Relaxed point defects in Rh2ZnGa (P4/mmm)

Each is one defect in a periodic cell, named by the atoms that it adds and removes. Nearby atoms may have rearranged, and its site needn't be the most stable one. Unless it was free, the lattice is the bulk crystal's, which may come from another functional.

One Rh vacancy (Ga16Rh31Zn16), relaxed in r2SCAN:
63
Lattice="5.9759 5.9759 -5.9839 5.9759 -5.9759 -5.9839 -5.9759 -5.9759 -5.9839" pbc="T T T"
Ga 4.502 -4.502 -14.993
Rh 3.006 -5.976 -13.511
Rh 2.981 -2.981 -13.491
Rh 5.976 -3.006 -13.511
Zn 1.497 -7.466 -11.972
Zn 1.497 -4.486 -11.972
Zn 4.48 -4.48 -11.972
Zn 4.486 -1.497 -11.972
Zn 7.466 -1.497 -11.972
Zn 1.441 -1.441 -11.927
Rh 2.969 -2.969 -10.45
Rh 0 -8.97 -10.438
Rh 0 -5.976 -10.436
Rh 2.987 -5.976 -10.441
Rh 0 -2.982 -10.438
Rh 5.976 -2.987 -10.441
Rh 2.982 0 -10.438
Rh 5.976 0 -10.436
Rh 8.97 0 -10.438
Ga -1.501 -7.467 -8.969
Ga 1.501 -7.467 -8.969
Ga -1.501 -4.485 -8.969
Ga 1.501 -4.485 -8.969
Ga 4.475 -4.475 -8.986
Ga -1.474 -1.474 -9.009
Ga 1.474 -1.474 -9.009
Ga 4.485 -1.501 -8.969
Ga 7.467 -1.501 -8.969
Ga 1.474 1.474 -9.009
Ga 4.485 1.501 -8.969
Ga 7.467 1.501 -8.969
Rh 0 0 -7.56
Rh -3.009 -5.976 -7.489
Rh 0 -5.976 -7.51
Rh 3.009 -5.976 -7.489
Rh -2.995 -2.995 -7.507
Rh 0 -2.97 -7.527
Rh 2.995 -2.995 -7.507
Rh 5.976 -3.009 -7.489
Rh 2.97 0 -7.527
Rh 5.976 0 -7.51
Rh 2.995 2.995 -7.507
Rh 5.976 3.009 -7.489
Zn -1.49 -4.479 -5.988
Zn 1.49 -4.479 -5.988
Zn -1.496 -1.496 -5.988
Zn 1.496 -1.496 -5.988
Zn 4.479 -1.49 -5.988
Zn 1.496 1.496 -5.988
Zn 4.479 1.49 -5.988
Zn -4.535 -4.535 -5.943
Zn 4.535 -4.535 -5.943
Zn 4.535 4.535 -5.943
Rh -3.007 -3.007 -4.466
Rh 0 -2.988 -4.457
Rh 3.007 -3.007 -4.466
Rh 0 0 -4.474
Rh 2.988 0 -4.457
Rh 3.007 3.007 -4.466
Ga -1.501 -1.501 -3.002
Ga 1.501 -1.501 -3.002
Ga 1.501 1.501 -3.002
Rh 0 0 -1.555

One Zn vacancy (Ga16Rh32Zn15), relaxed in r2SCAN:
63
Lattice="5.9759 5.9759 -5.9839 5.9759 -5.9759 -5.9839 -5.9759 -5.9759 -5.9839" pbc="T T T"
Ga 4.488 -4.482 -14.97
Rh 2.989 -5.972 -13.493
Rh 2.989 -2.992 -13.493
Rh 5.981 -2.993 -13.498
Zn 1.494 -7.498 -11.968
Zn 1.494 -4.482 -11.968
Zn 4.486 -4.482 -11.968
Zn 1.494 -1.466 -11.968
Zn 4.485 -1.497 -11.968
Zn 7.47 -1.498 -11.968
Rh -0.001 -8.963 -10.453
Rh -0.001 -0.001 -10.453
Rh 2.989 -0.001 -10.453
Rh -0.001 -5.972 -10.442
Rh 2.989 -5.972 -10.442
Rh -0.001 -2.992 -10.442
Rh 2.989 -2.992 -10.442
Rh 5.981 -2.993 -10.438
Rh 5.98 -0.001 -10.442
Rh 8.96 -0.001 -10.442
Ga -1.494 -7.47 -8.976
Ga 1.494 -7.476 -8.986
Ga -1.5 -4.482 -8.966
Ga 1.494 -4.482 -8.976
Ga 4.488 -4.482 -8.966
Ga -1.494 -1.494 -8.976
Ga 1.494 -1.487 -8.986
Ga 4.482 -1.494 -8.976
Ga 7.47 -1.5 -8.966
Ga 1.494 1.494 -9.041
Ga 4.475 1.494 -8.986
Ga 7.47 1.494 -8.976
Rh -2.987 -5.977 -7.498
Rh 0.004 -5.976 -7.509
Rh 2.984 -5.976 -7.509
Rh -2.987 -2.987 -7.498
Rh 0.004 -2.987 -7.509
Rh 2.984 -2.987 -7.509
Rh 5.975 -2.987 -7.498
Rh 0.005 0.005 -7.514
Rh 2.983 0.005 -7.514
Rh 5.975 0.004 -7.509
Rh 2.983 2.983 -7.514
Rh 5.975 2.984 -7.509
Zn -1.522 -4.482 -5.984
Zn 1.494 -4.482 -5.984
Zn 4.51 -4.482 -5.984
Zn -1.491 -1.491 -5.984
Zn 1.494 -1.49 -5.984
Zn 4.479 -1.491 -5.984
Zn 1.494 1.494 -5.984
Zn 4.477 1.494 -5.984
Zn 4.479 4.479 -5.984
Rh -2.987 -2.987 -4.469
Rh 0.004 -2.987 -4.458
Rh 2.984 -2.987 -4.458
Rh 0.005 0.005 -4.454
Rh 2.983 0.005 -4.454
Rh 2.983 2.983 -4.454
Ga -1.494 -1.494 -2.992
Ga 1.494 -1.487 -2.982
Ga 1.494 1.494 -2.927
Rh -0.001 -0.001 -1.515

One Ga vacancy (Ga15Rh32Zn16), relaxed in r2SCAN:
63
Lattice="5.9759 5.9759 -5.9839 5.9759 -5.9759 -5.9839 -5.9759 -5.9759 -5.9839" pbc="T T T"
Ga 4.567 -4.482 -14.96
Rh 2.988 -5.97 -13.499
Rh 2.988 -2.993 -13.499
Rh 5.973 -2.985 -13.481
Zn 1.494 -7.47 -11.968
Zn 1.494 -4.482 -11.968
Zn 4.482 -4.482 -11.967
Zn 1.494 -1.494 -11.968
Zn 4.482 -1.494 -11.968
Zn 7.47 -1.494 -11.967
Rh -0.003 -8.961 -10.454
Rh -0.003 -0.003 -10.454
Rh 2.991 -0.003 -10.454
Rh 0.005 -5.975 -10.437
Rh 2.983 -5.975 -10.437
Rh 0.005 -2.988 -10.437
Rh 2.983 -2.988 -10.437
Rh 5.977 -2.989 -10.438
Rh 5.976 0.005 -10.437
Rh 8.963 0.005 -10.437
Ga 1.494 -7.555 -8.976
Ga -1.485 -7.479 -8.976
Ga -1.491 -4.482 -8.976
Ga 1.494 -4.482 -8.976
Ga 4.479 -4.482 -8.976
Ga -1.485 -1.485 -8.976
Ga 4.473 -1.485 -8.976
Ga 7.47 -1.491 -8.976
Ga 1.494 -1.409 -8.976
Ga 4.397 1.494 -8.976
Ga 7.47 1.494 -8.976
Rh -2.989 -5.974 -7.514
Rh 0.005 -5.975 -7.515
Rh 2.983 -5.975 -7.515
Rh -2.989 -2.989 -7.514
Rh 0.005 -2.988 -7.515
Rh 2.983 -2.988 -7.515
Rh 5.977 -2.989 -7.514
Rh -0.003 -0.003 -7.497
Rh 2.991 -0.003 -7.497
Rh 5.976 0.005 -7.515
Rh 2.991 2.991 -7.497
Rh 5.976 2.983 -7.515
Zn -1.494 -4.482 -5.985
Zn 1.494 -4.482 -5.984
Zn 4.482 -4.482 -5.985
Zn -1.494 -1.494 -5.984
Zn 1.494 -1.494 -5.983
Zn 4.482 -1.494 -5.984
Zn 1.494 1.494 -6.034
Zn 4.482 1.494 -5.983
Zn 4.482 4.482 -5.984
Zn -4.482 -4.482 -5.934
Rh -2.985 -2.985 -4.471
Rh 0 -2.993 -4.453
Rh 2.988 -2.993 -4.453
Rh 0.001 0.001 -4.454
Rh 2.986 0.001 -4.454
Rh 2.986 2.986 -4.454
Ga -1.503 -1.503 -2.992
Ga 1.494 -1.497 -2.992
Ga 1.494 1.494 -2.992
Rh 0.001 0.001 -1.53
